Relaxed surfaces of Pr2GeAs (Cmcm)

Miller indices refer to the conventional cell with roughly a = 4.4 Å, b = 23.8 Å, c = 4.2 Å. A slab's termination, or an adsorbate's site, needn't be the most stable one. Unless it was free, the lattice is the bulk crystal's, which may come from another functional.

A (010) slab (2 As, 2 Ge and 4 Pr atoms), relaxed in r2SCAN with the first 4 atoms held:
8
Lattice="4.1742 0 0 0 4.4185 0 0 0 24.5379" pbc="T T F"
Ge 1.044 2.209 10.236
Pr 3.131 0 10.874
As 3.131 0 13.784
Pr 1.044 2.209 13.768
Pr 1.044 0 7.835
Ge 3.131 2.209 8.397
Pr 3.131 0 16.707
As 1.044 2.209 16.784

A (111) slab (8 As, 8 Ge and 16 Pr atoms), relaxed in r2SCAN:
32
Lattice="6.0784 0 0 -1.6059 11.9681 0 0 0 25.8641" pbc="T T F"
Ge 5.65 0.41 7.895
Pr 2.575 1.02 7.875
As 2.604 3.882 8.181
Pr -0.447 3.843 8.399
As -0.42 6.838 8.477
Pr 2.622 6.758 8.702
Pr -0.501 9.741 8.944
Ge 2.543 10.57 9
Ge 2.713 0.02 10.804
Pr 5.75 0.653 10.963
Pr 2.691 3.496 11.267
As -0.347 3.554 11.283
Pr -0.323 6.539 11.572
As 2.711 6.475 11.59
Pr 2.756 9.394 11.949
Ge -0.255 9.873 11.924
Pr 2.753 0.267 13.915
Ge 4.157 11.755 13.94
Pr -0.247 3.121 14.292
As 2.797 3.186 14.274
As -0.223 6.106 14.581
Pr 2.818 6.164 14.597
Pr -0.241 9.007 14.901
Ge 2.795 9.64 15.06
Ge 1.36 11.059 16.864
Pr 4.403 11.887 16.92
Pr 2.887 2.902 17.162
As -0.15 2.822 17.387
Pr -0.123 5.817 17.465
As 2.904 5.779 17.683
Pr 2.934 8.64 17.989
Ge -0.142 9.25 17.969

A (101) slab (14 As, 14 Ge and 28 Pr atoms), relaxed in r2SCAN:
56
Lattice="6.0784 0 0 0 23.743 0 0 0 24.6629" pbc="T T F"
As 3.832 4.444 7.706
As 0.793 7.428 7.706
Pr 3.86 1.546 7.78
Pr 0.821 10.326 7.78
Ge 0.8 0.882 7.866
Pr 0.799 4.451 7.931
Pr 3.838 7.421 7.931
Ge 3.839 10.989 7.866
Ge 5.358 12.623 9.216
As 2.251 16.329 9.226
As 5.29 19.286 9.226
Ge 2.319 22.992 9.216
Pr 2.31 13.393 9.333
Pr 5.35 22.221 9.333
Pr 5.289 16.357 9.429
Pr 2.249 19.257 9.429
Ge 3.71 0.964 10.795
Pr 0.685 1.567 10.847
Pr 3.747 4.408 10.811
As 0.703 4.483 10.828
As 3.742 7.389 10.828
Pr 0.708 7.464 10.811
Pr 3.724 10.304 10.847
Ge 0.671 10.908 10.795
Ge 2.15 12.885 12.331
Pr 5.189 13.389 12.331
Pr 2.15 16.245 12.331
As 5.189 16.338 12.331
As 2.15 19.276 12.331
Pr 5.189 19.37 12.331
Pr 2.15 22.226 12.331
Ge 5.189 22.729 12.331
Pr 3.615 1.567 13.816
As 3.597 4.483 13.835
As 0.558 7.389 13.835
Pr 0.576 10.304 13.816
Ge 0.59 0.964 13.868
Pr 0.553 4.408 13.852
Pr 3.592 7.464 13.852
Ge 3.629 10.908 13.868
Pr 5.09 16.357 15.234
Pr 2.05 19.257 15.234
Pr 1.989 13.393 15.33
Pr 5.029 22.221 15.33
Ge 5.02 12.623 15.447
As 2.049 16.329 15.437
As 5.089 19.286 15.437
Ge 1.981 22.992 15.447
Pr 3.501 4.451 16.732
Pr 0.462 7.421 16.732
Ge 3.5 0.882 16.797
Ge 0.461 10.989 16.797
Pr 0.44 1.546 16.883
Pr 3.479 10.326 16.883
As 0.468 4.444 16.957
As 3.507 7.428 16.957

A (131) slab (8 As, 8 Ge and 16 Pr atoms), relaxed in r2SCAN with the first 12 atoms held:
32
Lattice="6.0784 0 0 1.2606 12.7141 0 0 0 26.3945" pbc="T T F"
Pr 2.668 7.196 11.151
Ge 5.707 7.793 11.379
As 2.841 0.631 11.884
Pr 5.88 0.616 11.878
Pr 2.841 3.408 12.948
As 5.88 3.393 12.942
Ge 4.274 8.946 13.446
Pr 1.235 9.542 13.675
Pr 5.88 6.11 13.984
Ge 2.841 6.706 14.213
Pr 4.274 12.244 14.711
As 1.235 12.259 14.717
Ge 3.983 11.035 7.876
Pr 6.971 11.701 8.047
Pr 5.443 8.363 8.446
Ge 2.417 9.086 8.588
As 5.786 1.721 8.964
Pr 2.736 1.646 9.179
As 2.762 4.483 10.032
Pr 5.792 4.392 10.234
Ge 1.033 10.089 10.664
Pr 4.073 10.641 10.916
As 2.998 2.366 15.843
Pr 6.044 2.367 15.862
Ge 1.431 7.744 16.296
Pr 4.464 8.467 16.449
Pr 3.01 5.128 16.833
Ge 6.024 5.748 17.014
Pr 1.294 11.255 17.443
As 4.33 11.116 17.622
Pr 3.044 1.114 18.483
As 6.086 1.174 18.631
